Relaxed surfaces of BaRuO3 (P63/mmc)

Miller indices refer to the conventional cell with roughly a = 5.8 Å, c = 19.4 Å. A slab's termination, or an adsorbate's site, needn't be the most stable one. Unless it was free, the lattice is the bulk crystal's, which may come from another functional.

A (10-11) slab (24 Ba, 72 O and 24 Ru atoms, net moment 7.3 μB), relaxed in r2SCAN with the first 48 atoms held:
120
Lattice="5.7601 0 0 2.8801 20.157 0 0 0 30.671" pbc="T T F"
Ba 5.76 0.781 12.733
O 2.88 0.593 12.805
Ba 2.88 8.227 12.919
O 5.76 8.227 12.919
O 4.32 18.305 12.919
O 7.2 18.305 12.919
O 2.88 15.86 13.033
Ba 5.76 15.673 13.105
Ba 5.76 5.388 13.91
Ru 5.76 19.148 13.992
O 2.88 5.518 14.063
Ba 2.88 12.957 14.127
O 1.532 2.866 14.178
O 4.228 2.866 14.178
O 5.76 12.931 14.23
O 4.421 10.275 14.36
O 7.1 10.275 14.36
Ru 2.88 1.458 14.622
Ru 5.76 8.864 14.798
O 1.54 0.019 15.053
O 4.22 0.019 15.053
Ru 2.88 3.888 15.243
O 1.44 7.609 15.335
O 4.32 7.609 15.335
Ba 2.88 17.688 15.335
O 5.76 17.688 15.335
Ru 5.76 11.331 15.428
O 4.421 15.2 15.618
O 7.1 15.2 15.618
Ru 2.88 6.355 15.873
Ru 5.76 13.761 16.049
O 1.54 4.944 16.311
O 4.22 4.944 16.311
O 2.88 2.288 16.441
Ba 5.76 2.262 16.544
O 4.412 12.353 16.493
O 7.108 12.353 16.493
O 5.76 9.701 16.608
Ru 5.76 16.228 16.679
Ba 2.88 9.831 16.761
O 2.88 19.516 17.638
Ba 5.76 19.703 17.566
O 2.88 6.992 17.752
Ba 5.76 6.992 17.752
O 4.32 17.071 17.752
O 7.2 17.071 17.752
Ba 2.88 14.438 17.938
O 5.76 14.626 17.866
O 5.922 1.807 7.991
Ba 2.863 2.08 8.145
O 2.874 9.172 8.294
O 4.591 19.65 8.309
Ba 5.741 9.584 8.368
Ru 0.292 0.207 9.216
Ba 2.824 6.631 9.235
O 5.72 6.915 9.163
O 4.31 4.123 9.262
O 1.321 4.164 9.316
O 4.256 11.477 9.432
O 7.234 11.475 9.445
O 2.88 14.163 9.405
Ba 5.755 14.288 9.529
Ru 5.688 2.735 9.723
Ru 2.869 10.111 9.931
O 4.398 1.167 10.054
O 1.341 1.402 10.29
Ru 5.703 5.167 10.296
Ru 2.87 12.508 10.461
O 1.418 8.9 10.598
O 4.347 8.944 10.611
Ba 5.826 18.869 10.591
O 2.914 18.972 10.568
O 4.302 16.447 10.779
O 7.234 16.449 10.765
Ru 5.742 7.611 11.049
Ru 2.884 15.108 11.163
O 1.297 6.154 11.444
O 4.382 6.181 11.422
O 5.65 3.572 11.537
O 4.179 13.612 11.554
O 7.337 13.628 11.556
Ba 2.844 3.646 11.784
O 2.862 11.013 11.755
Ru 2.891 17.444 11.821
Ba 5.752 11.068 11.979
Ba 2.871 4.268 18.738
O 5.746 4.3 18.778
Ru 2.892 17.922 18.847
Ba 5.734 11.656 18.877
O 1.31 1.575 19.034
O 4.449 1.562 19.035
O 2.766 11.711 19.077
O 4.182 9.047 19.244
O 1.514 9.052 19.268
Ru 5.765 0.099 19.485
Ru 2.86 7.592 19.717
O 4.288 18.9 19.869
O 7.25 18.904 19.885
Ru 5.754 2.704 20.063
O 2.91 16.41 20.109
Ba 5.825 16.561 20.104
O 1.349 6.428 20.215
O 4.373 6.43 20.224
Ru 2.831 10.111 20.327
O 4.225 13.834 20.381
Ru 5.744 5.064 20.544
O 7.287 14.071 20.602
Ru 2.815 12.508 20.922
O 1.37 3.712 21.034
O 4.366 3.697 21.032
O 5.764 1.077 21.193
Ba 2.877 1.348 21.202
O 4.236 11.089 21.296
Ba 5.698 8.683 21.409
O 7.177 11.152 21.354
O 2.823 8.478 21.476
Ru 3.18 15.029 21.457
O 4.608 15.724 22.366
Ba 5.761 13.175 22.533
O 3.055 13.421 22.668

A (10-10) slab (24 Ba, 72 O and 24 Ru atoms, net moment 6.9 μB), relaxed in r2SCAN with the first 48 atoms held:
120
Lattice="5.7601 0 0 0 19.53 0 0 0 30.7652" pbc="T T F"
O 0 4.883 12.783
O 0 0 12.888
Ba 2.88 0 12.888
Ba 2.88 4.883 12.888
O 0 9.765 12.888
Ba 2.88 9.765 12.888
Ba 2.88 14.648 12.888
O 0 14.648 12.994
O 1.34 12.106 13.778
O 4.421 12.106 13.778
O 1.34 17.189 13.778
O 4.421 17.189 13.778
Ba 0 2.505 14.551
Ba 0 7.26 14.551
Ru 0 10.847 14.551
Ru 0 13.393 14.551
Ru 0 15.902 14.551
Ru 0 18.448 14.551
O 2.88 2.341 14.667
O 2.88 7.424 14.667
O 1.348 14.648 15.33
O 4.412 14.648 15.33
O 1.44 0 15.383
O 4.32 0 15.383
O 1.532 4.883 15.436
O 4.228 4.883 15.436
O 1.44 9.765 15.383
O 4.32 9.765 15.383
O 0 12.106 16.098
O 0 17.189 16.098
Ru 2.88 1.082 16.214
Ru 2.88 3.628 16.214
Ru 2.88 6.137 16.214
Ru 2.88 8.683 16.214
Ba 2.88 12.27 16.214
Ba 2.88 17.025 16.214
O 1.54 2.341 16.987
O 4.22 2.341 16.987
O 1.54 7.424 16.987
O 4.22 7.424 16.987
O 2.88 4.883 17.771
Ba 0 0 17.877
O 2.88 0 17.877
Ba 0 4.883 17.877
Ba 0 9.765 17.877
O 2.88 9.765 17.877
Ba 0 14.648 17.877
O 2.88 14.648 17.983
Ba 0 9.888 8.133
O 2.88 14.615 8.053
Ba 0 14.958 8.146
O 2.88 9.448 8.168
O 1.503 11.965 8.691
O 4.257 11.965 8.691
O 1.495 17.123 8.898
O 4.265 17.123 8.898
Ru 2.88 13.227 9.443
Ru 2.88 10.773 9.508
O 0 7.508 9.619
Ru 2.88 15.905 9.575
O 0 2.388 9.68
Ru 2.88 18.32 9.715
Ba 2.88 2.53 9.786
Ba 2.88 7.243 9.753
O 1.576 14.538 10.269
O 4.184 14.538 10.269
O 1.511 0.039 10.364
O 4.249 0.039 10.364
O 1.394 4.89 10.445
O 4.366 4.89 10.445
O 1.417 9.808 10.467
O 4.343 9.808 10.467
Ru 0 1.056 11.149
O 2.88 12.094 11.051
Ru 0 3.637 11.198
Ru 0 6.117 11.165
Ru 0 8.678 11.245
O 2.88 17.123 11.224
Ba 0 12.277 11.252
Ba 0 17.139 11.268
O 1.353 2.328 11.946
O 4.407 2.328 11.946
O 1.331 7.383 11.993
O 4.429 7.383 11.993
O 1.527 12.093 18.82
O 4.233 12.093 18.82
O 1.549 17.148 18.773
O 4.211 17.148 18.773
Ba 2.88 2.512 19.513
O 0 7.358 19.541
Ba 2.88 7.374 19.497
Ru 2.88 18.443 19.52
Ru 2.88 10.821 19.616
Ru 2.88 13.402 19.567
Ru 2.88 15.882 19.6
O 0 2.329 19.715
O 1.463 0.043 20.298
O 4.297 0.043 20.298
O 1.486 14.655 20.32
O 4.274 14.655 20.32
O 1.369 9.804 20.401
O 4.392 9.804 20.401
O 1.304 4.773 20.496
O 4.456 4.773 20.496
Ba 0 12.295 20.98
Ba 0 17.008 21.012
Ru 0 8.555 21.051
O 2.88 12.153 21.085
O 2.88 17.274 21.146
Ru 0 6.14 21.19
Ru 0 1.008 21.257
Ru 0 3.462 21.322
O 1.385 7.358 21.867
O 4.375 7.358 21.867
O 1.377 2.2 22.075
O 4.383 2.2 22.075
Ba 2.88 0.123 22.632
Ba 2.88 5.193 22.619
O 0 19.213 22.597
O 0 4.85 22.712

A (0001) slab (8 Ba, 24 O and 8 Ru atoms, net moment 2.4 μB), relaxed in r2SCAN with the first 20 atoms held:
40
Lattice="5.7601 0 0 -2.8801 4.9884 0 0 0 34.0713" pbc="T T F"
Ba 2.88 1.663 12.819
O 0 1.779 12.983
O -1.34 4.099 12.983
O 1.34 4.099 12.983
Ru 0 3.326 14.242
Ba 0 0 15.324
O 2.88 0 15.324
O -1.44 2.494 15.324
O 1.44 2.494 15.324
Ru 2.88 1.663 16.406
O 1.54 0.889 17.665
O 4.22 0.889 17.665
O 2.88 3.21 17.665
Ba 0 3.326 17.829
Ru 2.88 1.663 18.952
Ba 0 0 20.207
O 2.88 0.106 20.207
O 1.532 2.441 20.207
O 4.228 2.441 20.207
Ru 2.88 1.663 21.461
O 0 1.704 8.189
Ba 2.88 1.663 8.172
O -1.404 4.136 8.189
O 1.404 4.136 8.189
Ru 0 3.326 9.015
Ba 0 0 10.366
O -1.34 2.552 10.55
O 1.34 2.552 10.55
O 0 4.873 10.55
Ru 0 3.326 11.728
Ba 0 3.326 22.263
O 1.549 0.894 22.755
O 4.211 0.894 22.755
O 2.88 3.2 22.755
Ru 2.88 1.663 24.122
Ba 0 0 24.645
O 2.88 0.122 25.383
O 1.546 2.433 25.383
O 4.214 2.433 25.383
Ru 0 3.326 25.617

A (11-26) slab (40 Ba, 120 O and 40 Ru atoms, net moment 16.1 μB), relaxed in r2SCAN:
200
Lattice="9.9768 0 0 0 26.0774 0 0 0 26.5847" pbc="T T F"
O 2.236 21.55 7.369
O 9.531 5.387 7.656
O 3.453 8.18 7.778
O 2.712 24.849 7.849
O 2.452 11.641 7.907
Ru 1.847 23.127 7.97
Ru 3.422 9.926 8.148
Ba 4.959 5.804 8.211
O 5.987 20.755 8.394
O 9.262 8.118 8.541
Ba 3.258 1.697 8.606
Ru 8.39 6.264 8.645
Ba 1.727 14.726 8.709
O 8.295 1.951 8.834
O 4.854 10.991 8.757
O 6.673 14.877 8.842
O 0.269 23.88 8.823
O 2.466 4.458 8.942
Ru 7.105 19.17 8.896
O 7.236 4.548 8.998
O 7.547 17.4 8.951
O 2.684 17.261 9.126
O 5.821 0.958 9.286
O 6.741 7.277 9.315
Ba 9.947 11.16 9.341
O 8.372 20.5 9.299
Ba 5.022 24.308 9.316
Ru 6.715 2.656 9.382
O 9.144 13.874 9.367
Ru 8.243 15.532 9.458
O 1.001 0.667 9.559
Ba 3.366 20.228 9.573
O 4.843 3.488 9.697
Ba 1.579 7.276 9.661
Ru 3.262 11.805 9.698
O 3.993 13.697 9.707
Ru 1.733 24.891 9.667
O 2.415 9.889 9.83
O 2.551 22.996 9.817
Ba 9.956 3.641 10.016
O 0.13 16.368 9.99
O 7.339 23.057 10.145
Ru 8.26 8.178 10.223
O 7.583 10.071 10.213
Ru 6.686 21.14 10.159
Ba 5.013 16.529 10.265
Ba 6.508 12.753 10.438
O 5.882 19.24 10.415
Ba 8.45 25.827 10.4
O 4.089 6.219 10.525
O 8.986 6.296 10.485
O 0.98 19.18 10.605
O 3.188 25.907 10.605
Ru 3.265 4.35 10.655
O 1.771 12.765 10.676
Ru 1.696 17.319 10.727
O 2.454 2.585 11.055
O 5.143 22.062 11.095
Ba 9.918 22.156 11.122
O 7.128 2.749 11.211
O 9.777 9.117 11.205
Ba 4.989 9.245 11.307
O 2.501 15.564 11.291
O 7.729 15.724 11.287
Ru 1.622 0.804 11.445
O 0.889 25.006 11.532
O 1.734 5.291 11.593
O 4.037 11.86 11.553
Ru 3.311 13.738 11.559
O 3.231 18.323 11.612
Ba 6.605 5.45 11.715
Ba 8.414 18.416 11.812
O 5.757 24.938 11.756
O 9.118 11.959 11.882
O 9.882 1.586 12.015
Ru 6.622 23.102 11.984
O 7.481 8.255 12.084
Ru 8.28 10.118 12.074
O 7.438 21.271 12.056
Ba 4.934 1.633 12.226
O 5.064 14.494 12.199
O 2.525 8.064 12.293
Ba 0.013 14.681 12.349
O 2.456 21.124 12.281
Ru 3.309 6.237 12.421
O 4.094 4.397 12.543
Ru 1.669 19.25 12.464
O 0.843 17.404 12.613
O 9.04 4.235 12.653
Ba 3.239 23.851 12.741
O 8.216 23.996 12.724
Ba 1.622 10.84 12.848
O 6.683 11.052 12.79
O 5.857 17.245 12.752
Ru 8.276 2.381 12.895
Ru 6.639 15.405 13.034
O 7.504 0.605 13.099
O 2.457 0.738 13.248
O 4.877 7.153 13.292
Ba 9.929 7.153 13.292
O 2.457 13.568 13.336
O 0.086 20.192 13.292
Ba 5.011 20.192 13.292
O 7.504 13.701 13.486
Ru 6.639 24.978 13.55
Ba 1.622 3.466 13.737
Ru 8.276 11.925 13.69
O 6.683 3.254 13.795
Ba 3.239 16.533 13.843
O 5.857 23.139 13.833
O 9.04 10.071 13.931
O 8.216 16.387 13.861
O 4.094 9.909 14.042
O 0.843 22.98 13.971
Ru 1.669 21.133 14.121
Ru 3.309 8.069 14.164
Ba 0.013 25.702 14.236
O 2.525 6.242 14.292
O 2.456 19.26 14.303
Ba 4.934 12.673 14.359
O 5.064 25.889 14.386
Ru 8.28 4.188 14.511
O 7.481 6.051 14.501
O 7.438 19.112 14.529
O 9.882 12.72 14.57
Ru 6.622 17.281 14.601
O 9.118 2.347 14.702
O 5.757 15.445 14.829
Ba 8.414 21.967 14.772
Ba 6.605 8.855 14.87
Ru 3.311 0.568 15.026
O 4.037 2.446 15.032
O 1.734 9.015 14.992
O 3.231 22.061 14.973
Ru 1.622 13.502 15.14
O 0.889 15.378 15.053
Ba 4.989 5.061 15.278
O 7.729 24.66 15.298
O 2.501 24.819 15.294
O 9.777 5.189 15.38
O 7.128 11.557 15.374
O 2.454 11.721 15.53
Ba 9.918 18.227 15.462
O 5.143 18.321 15.49
O 1.771 1.541 15.908
Ru 3.265 9.956 15.93
Ru 1.696 23.064 15.857
O 3.188 14.476 15.98
O 0.98 21.203 15.98
Ba 6.508 1.553 16.147
O 8.986 8.01 16.1
O 4.089 8.087 16.06
Ba 8.45 14.556 16.185
O 5.882 21.143 16.17
Ba 5.013 23.854 16.32
O 7.583 4.235 16.372
Ru 8.26 6.128 16.362
O 7.339 17.326 16.44
Ru 6.686 19.243 16.426
Ba 9.956 10.665 16.569
O 0.13 24.015 16.595
O 2.415 4.417 16.755
O 2.551 17.388 16.768
O 3.993 0.609 16.878
Ru 3.262 2.501 16.887
Ba 1.579 7.03 16.923
O 4.843 10.818 16.888
Ru 1.733 15.493 16.918
O 1.001 13.639 17.025
Ba 3.366 20.155 17.012
Ru 8.243 24.851 17.126
O 9.144 0.432 17.218
Ba 9.947 3.146 17.244
Ru 6.715 11.65 17.203
O 6.741 7.028 17.27
O 5.821 13.348 17.299
Ba 5.022 16.075 17.268
O 8.372 19.884 17.286
O 2.684 23.123 17.459
O 2.466 9.848 17.643
O 7.236 9.758 17.586
O 7.547 22.984 17.634
Ru 7.105 21.214 17.688
O 6.673 25.507 17.743
O 4.854 3.315 17.827
O 8.295 12.355 17.751
O 0.269 16.504 17.761
Ru 8.39 8.041 17.94
Ba 1.727 25.658 17.876
O 9.262 6.188 18.044
Ba 3.258 12.608 17.979
O 5.987 19.629 18.19
Ru 3.422 4.38 18.436
Ba 4.959 8.502 18.374
Ru 1.847 17.257 18.615
O 2.452 2.665 18.678
O 2.712 15.534 18.735
O 3.453 6.126 18.806
O 9.531 8.919 18.929
O 2.236 18.834 19.216

A (20-21) slab (40 Ba, 120 O and 40 Ru atoms, net moment 13.1 μB), relaxed in r2SCAN with the first 96 atoms held:
200
Lattice="5.7601 0 0 2.8801 39.3773 0 0 0 30.0261" pbc="T T F"
Ba 2.88 9.054 12.23
O 5.76 9.054 12.23
O 4.32 28.743 12.23
O 7.2 28.743 12.23
Ru 2.88 34.936 12.182
Ru 5.76 22.551 12.277
Ru 2.88 37.461 12.505
Ru 5.76 25.039 12.595
Ba 2.88 13.898 12.848
O 4.228 33.593 12.796
O 7.292 33.593 12.796
O 4.421 21.175 12.881
O 7.1 21.175 12.881
Ru 5.76 27.564 12.917
Ba 5.76 1.642 12.959
O 5.76 13.884 12.953
O 2.88 1.465 13.054
O 2.88 30.975 13.236
O 1.34 11.264 13.408
O 4.421 11.264 13.408
Ba 5.76 31.122 13.372
Ba 2.88 18.741 13.467
O 5.76 18.741 13.467
O 4.421 26.218 13.525
O 7.1 26.218 13.525
O 4.32 38.429 13.467
O 7.2 38.429 13.467
Ba 5.76 6.359 13.562
O 2.88 6.507 13.698
O 2.88 36.017 13.88
Ru 5.76 9.917 14.016
O 5.76 23.597 13.98
Ba 5.76 35.839 13.974
O 1.532 3.889 14.138
O 4.228 3.889 14.138
O 1.34 16.306 14.052
O 4.421 16.306 14.052
Ba 2.88 23.584 14.085
Ru 5.76 12.443 14.339
Ru 2.88 0.02 14.429
O 1.44 8.738 14.704
O 4.32 8.738 14.704
Ru 5.76 14.931 14.656
Ba 2.88 28.427 14.704
O 5.76 28.427 14.704
Ru 2.88 2.546 14.751
Ru 5.76 17.457 14.979
Ru 2.88 5.034 15.069
O 1.348 13.588 15.27
O 4.412 13.588 15.27
Ba 2.88 33.27 15.322
O 1.54 1.171 15.355
O 4.22 1.171 15.355
Ru 2.88 7.56 15.391
Ba 5.76 21.015 15.433
O 5.76 33.257 15.427
O 2.88 20.837 15.528
O 5.76 10.97 15.71
Ba 2.88 11.118 15.846
O 1.44 18.425 15.941
O 4.32 18.425 15.941
O 4.421 30.637 15.883
O 7.1 30.637 15.883
Ba 2.88 38.113 15.941
O 5.76 38.113 15.941
O 1.54 6.213 15.999
O 4.22 6.213 15.999
Ba 5.76 25.732 16.036
O 2.88 25.88 16.172
Ba 2.88 15.835 16.448
O 5.76 16.012 16.354
O 2.88 3.593 16.454
Ru 5.76 29.29 16.49
O 4.421 35.679 16.527
O 7.1 35.679 16.527
Ba 5.76 3.579 16.559
O 4.228 23.261 16.612
O 7.292 23.261 16.612
Ru 5.76 31.816 16.813
Ru 2.88 19.393 16.903
Ru 5.76 34.304 17.131
O 2.88 8.422 17.178
Ba 5.76 8.422 17.178
Ru 2.88 21.919 17.225
O 4.32 28.111 17.178
O 7.2 28.111 17.178
Ru 2.88 24.407 17.543
Ru 5.76 36.829 17.453
O 4.412 32.961 17.744
O 7.108 32.961 17.744
Ba 5.76 13.266 17.796
O 1.54 20.544 17.829
O 4.22 20.544 17.829
Ba 2.88 1.01 17.908
O 2.88 13.252 17.901
Ru 2.88 26.932 17.866
Ba 5.76 14.2 8.093
O 2.88 14.556 8.051
Ba 2.88 1.971 8.223
O 5.76 2.123 8.193
O 1.493 11.971 8.579
O 4.267 11.971 8.579
O 5.76 7.172 8.688
Ba 5.76 19.227 8.722
O 4.323 39.151 8.732
O 7.197 39.151 8.732
Ba 2.88 6.921 8.792
O 2.88 19.669 8.826
O 1.503 17.104 9.01
O 4.257 17.104 9.01
O 1.42 4.595 9.21
O 4.34 4.595 9.21
Ru 2.88 10.678 9.238
Ru 2.88 13.089 9.402
Ru 5.76 0.572 9.467
Ru 2.88 15.758 9.603
O 1.515 9.368 9.713
O 4.245 9.368 9.713
Ru 5.76 3.284 9.785
Ru 2.88 18.178 9.975
Ru 5.76 5.715 10.054
Ru 5.76 8.26 10.334
O 1.575 14.357 10.262
O 4.185 14.357 10.262
O 1.324 1.991 10.417
O 4.437 1.991 10.417
O 5.76 21.391 10.532
O 2.88 33.923 10.499
Ba 5.76 33.638 10.557
Ba 2.88 21.647 10.688
Ba 5.76 11.639 10.923
O 2.88 11.676 10.885
Ba 5.76 38.545 10.942
O 1.328 6.884 10.976
O 4.432 6.884 10.976
O 4.212 31.294 10.985
O 7.308 31.294 10.985
O 1.415 19.002 11.053
O 4.345 19.002 11.053
O 2.88 38.922 11.162
O 2.88 16.678 11.34
Ba 2.88 26.302 11.341
O 5.76 26.461 11.252
O 5.76 4.304 11.51
Ba 5.76 16.456 11.516
Ba 2.88 4.078 11.617
Ru 2.88 29.948 11.643
O 4.238 36.317 11.64
O 7.282 36.317 11.64
O 4.372 23.879 11.704
O 7.148 23.879 11.704
Ru 2.88 32.458 11.826
Ru 5.76 20.018 11.967
O 5.76 0.921 17.899
Ba 2.88 30.443 18.143
Ba 5.76 18.151 18.213
O 5.76 30.26 18.216
O 1.552 10.677 18.372
O 4.208 10.677 18.372
O 4.265 25.605 18.436
O 7.255 25.605 18.436
O 4.244 37.744 18.393
O 7.276 37.744 18.393
Ba 2.88 5.714 18.479
O 2.88 18.129 18.457
O 5.76 5.861 18.707
Ba 2.88 35.212 18.669
Ba 5.76 22.877 18.751
O 5.76 35.356 18.787
Ru 2.88 9.283 18.946
O 2.88 23.004 18.908
O 1.311 3.329 19.178
O 4.449 3.329 19.178
O 1.329 15.737 19.198
O 4.431 15.737 19.198
Ru 2.88 38.892 19.212
Ru 2.88 11.825 19.339
Ba 5.76 27.608 19.393
O 2.88 27.979 19.461
O 1.458 8.073 19.583
O 4.302 8.073 19.583
Ru 2.88 14.357 19.647
Ru 5.76 1.889 19.701
Ru 2.88 16.778 19.769
O 1.379 0.594 20.21
O 4.382 0.594 20.21
Ru 5.76 4.532 20.158
O 1.489 12.986 20.189
O 4.271 12.986 20.189
Ru 5.76 6.971 20.404
Ba 5.76 10.445 20.585
O 2.88 10.258 20.71
O 1.383 5.688 21.059
O 4.377 5.688 21.059
Ba 2.88 2.683 21.248
Ba 5.76 14.873 21.254
O 2.88 15.474 21.289
O 5.76 2.986 21.372
Ba 2.88 7.673 21.874
O 5.76 8.115 21.91

A (10-12) slab (24 Ba, 72 O and 24 Ru atoms, net moment 8.4 μB), relaxed in r2SCAN with the first 69 atoms held:
120
Lattice="5.7601 0 0 0 21.9308 0 0 0 31.301" pbc="T T F"
O 0 2.127 12.248
Ba 2.88 2.079 12.342
O 1.44 7.561 12.342
O 4.32 7.561 12.342
Ba 0 13.044 12.342
O 1.44 18.527 12.342
O 4.32 18.527 12.342
O 2.88 12.996 12.437
Ru 0 6.219 12.59
O 1.34 4.747 12.707
O 4.421 4.747 12.707
Ba 0 21.136 12.741
O 2.88 20.937 12.77
Ru 2.88 11.171 13.253
Ru 2.88 19.112 13.575
O 2.88 9.321 14.044
Ba 0 9.414 14.222
O 1.54 14.903 14.291
O 4.22 14.903 14.291
Ru 2.88 13.404 14.394
O 1.532 11.933 14.516
O 4.228 11.933 14.516
O 1.532 0.92 14.611
O 4.228 0.92 14.611
O 0 6.427 14.563
Ba 2.88 6.427 14.563
Ba 0 17.392 14.563
O 2.88 17.392 14.563
Ru 2.88 21.38 14.733
O 1.54 19.881 14.836
O 4.22 19.881 14.836
Ba 0 3.44 14.905
O 2.88 3.533 15.083
Ru 2.88 15.672 15.552
Ru 2.88 1.683 15.874
O 1.34 8.107 16.42
O 4.421 8.107 16.42
Ba 0 13.649 16.386
O 2.88 13.847 16.357
Ru 0 6.634 16.537
O 2.88 21.788 16.69
O 1.44 5.292 16.785
O 4.32 5.292 16.785
Ba 2.88 10.775 16.785
O 1.44 16.257 16.785
O 4.32 16.257 16.785
Ba 0 21.74 16.785
O 0 10.727 16.879
Ru 2.88 3.95 17.033
O 1.54 2.477 17.149
O 4.22 2.477 17.149
O 0 18.668 17.213
Ba 2.88 18.866 17.184
Ru 0 8.901 17.695
Ru 0 16.843 18.017
O 0 7.051 18.487
Ba 2.88 7.144 18.665
O 1.34 12.633 18.733
O 4.421 12.633 18.733
Ru 0 11.135 18.836
Ba 0 4.157 19.006
O 2.88 4.157 19.006
O 1.348 9.664 18.959
O 4.412 9.664 18.959
O 0 15.123 19.006
Ba 2.88 15.123 19.006
O 1.348 20.581 19.053
O 4.412 20.581 19.053
Ru 0 19.11 19.176
O 1.778 20.865 8.172
O 0.196 1.217 8.377
Ba 2.92 1.427 8.535
Ru 0.334 21.318 9.213
O 0.039 13.981 9.762
O 1.363 17.121 9.836
O 4.454 17.109 9.819
Ru 0.033 15.721 9.884
Ba 2.968 19.502 10.13
O 0.037 19.644 10.145
O 1.363 3.228 10.195
O 4.353 3.165 10.16
O 2.877 8.441 10.201
O 4.438 0.143 10.26
Ru 5.743 1.736 10.276
Ba 5.754 8.815 10.4
O 1.403 0.318 10.502
Ba 2.861 5.694 10.641
O 5.738 5.901 10.624
Ru 0.022 17.889 11.085
Ru 5.752 3.974 11.389
O 0.002 15.942 11.851
Ru 2.877 8.891 12.037
O 1.513 10.348 11.983
O 4.241 10.352 11.987
Ba 2.89 16.022 12.075
O 1.353 17.643 19.223
O 4.402 17.66 19.232
Ba 2.881 1.298 19.384
O 5.745 1.339 19.462
Ru 0.195 13.443 20.024
Ru 0 21.367 20.319
Ba 2.844 11.268 20.68
O 0.024 11.547 20.805
O 1.563 5.916 20.877
O 4.151 6.021 20.99
Ba 5.657 8.348 21.024
Ru 2.89 4.423 21.064
O 1.54 13.95 21.121
O 0.004 19.549 21.103
Ba 2.878 19.829 21.128
Ru 0.005 1.737 21.341
O 1.375 3.136 21.32
O 4.381 3.163 21.333
O 1.343 0.251 21.477
O 4.433 0.265 21.511
O 3.007 8.658 21.541
Ru 2.572 6.953 22.191
O 2.718 5.004 22.912
Ba 5.691 4.966 22.945
O 1.099 7.328 23.223

A (10-13) slab (24 Ba, 72 O and 24 Ru atoms, net moment 0.2 μB), relaxed in r2SCAN with the first 48 atoms held:
120
Lattice="5.7601 0 0 2.8801 24.6045 0 0 0 27.6788" pbc="T T F"
O 1.54 0.366 11.86
O 4.22 0.366 11.86
Ru 2.88 1.835 12.011
O 1.44 3.2 12.01
O 4.32 3.2 12.01
Ru 5.76 4.565 12.008
O 2.88 15.502 12.01
Ba 5.76 15.502 12.01
O 1.34 6.034 12.16
O 4.421 6.034 12.16
Ru 2.88 13.632 12.671
O 4.22 17.901 12.727
O 7.301 17.901 12.727
Ru 2.88 19.394 12.897
Ba 2.88 8.593 12.999
O 4.228 20.863 13.042
O 7.292 20.863 13.042
O 5.76 8.528 13.084
Ba 5.76 11.491 13.126
O 2.88 11.692 13.133
Ru 5.76 6.586 13.557
Ba 5.76 23.288 13.786
O 2.88 1.683 13.989
Ba 5.76 1.683 13.989
O 5.76 4.623 14.001
O 4.32 13.985 13.989
O 7.2 13.985 13.989
O 2.88 23.347 13.977
Ba 2.88 4.682 14.193
Ru 2.88 21.385 14.422
O 5.76 16.278 14.845
O 1.348 7.108 14.937
O 4.412 7.108 14.937
Ba 2.88 16.479 14.853
O 2.88 19.442 14.895
Ba 5.76 19.378 14.979
Ru 5.76 8.577 15.082
O 1.34 10.069 15.251
O 4.421 10.069 15.251
Ru 5.76 14.338 15.308
O 4.22 21.936 15.819
O 7.301 21.936 15.819
O 1.44 0.166 15.969
O 4.32 0.166 15.969
Ru 2.88 1.531 15.967
Ba 2.88 12.468 15.969
O 5.76 12.468 15.969
Ru 2.88 23.406 15.971
O 1.632 6.272 7.634
O 5.76 18.185 7.85
O 1.089 3.549 8.038
O 4.542 6.323 8.093
Ru 3.008 7.491 8.1
Ru 6.044 5.127 8.188
O 1.689 8.989 8.25
Ba 2.901 19.22 8.3
O 4.325 9.088 8.384
O 5.756 14.926 8.837
Ru 5.77 16.77 8.912
Ba 5.799 11.245 9.019
O 4.413 21.104 8.982
O 7.136 21.105 8.96
O 2.94 11.664 9.118
Ru 5.779 22.354 9.058
O 4.421 23.944 9.169
O 7.139 23.941 9.17
Ba 2.907 14.443 9.364
Ru 2.942 9.67 9.599
Ba 5.83 1.647 9.693
O 4.102 16.882 9.745
O 7.434 16.877 9.742
O 2.923 1.819 10.004
O 5.501 4.579 9.981
O 2.916 7.669 10.035
Ba 2.883 4.769 10.185
Ba 5.798 7.783 10.318
Ru 5.782 24.502 10.42
O 2.882 19.306 10.852
Ba 2.894 22.5 10.929
O 1.528 10.138 10.964
O 4.301 10.224 11.021
O 5.785 22.517 10.97
Ru 2.904 11.646 11.123
Ba 5.764 19.697 11.078
O 7.286 13.114 11.272
O 4.256 13.17 11.288
Ru 2.882 17.354 11.323
O 1.499 2.954 16.135
O 4.236 2.952 16.089
Ru 5.767 10.578 16.685
O 4.381 14.811 16.714
O 7.145 14.798 16.742
O 2.878 5.342 16.777
Ru 5.767 16.315 16.864
Ba 2.945 8.253 17.018
O 4.411 17.809 16.951
Ba 5.743 5.536 17.07
O 5.801 8.597 17.08
O 7.068 17.871 17.138
Ru 2.894 3.622 17.488
Ba 2.787 20.174 17.587
Ba 5.744 23.075 17.699
O 2.878 1.57 17.946
O 2.873 23.343 17.895
Ba 5.755 1.662 18.007
O 5.791 20.245 18.067
O 1.358 10.965 18.174
O 4.394 10.967 18.171
Ru 5.45 18.439 18.451
Ba 5.739 13.562 18.608
Ba 2.828 16.298 18.719
O 4.265 4.007 18.842
Ru 2.874 11.674 18.888
O 5.63 16.33 18.869
O 1.738 4.233 18.956
O 3.867 6.73 18.995
O 2.866 13.359 19.517
O 3.974 18.6 19.523
Ru 3.152 5.298 19.799
O 3.044 5.318 21.472
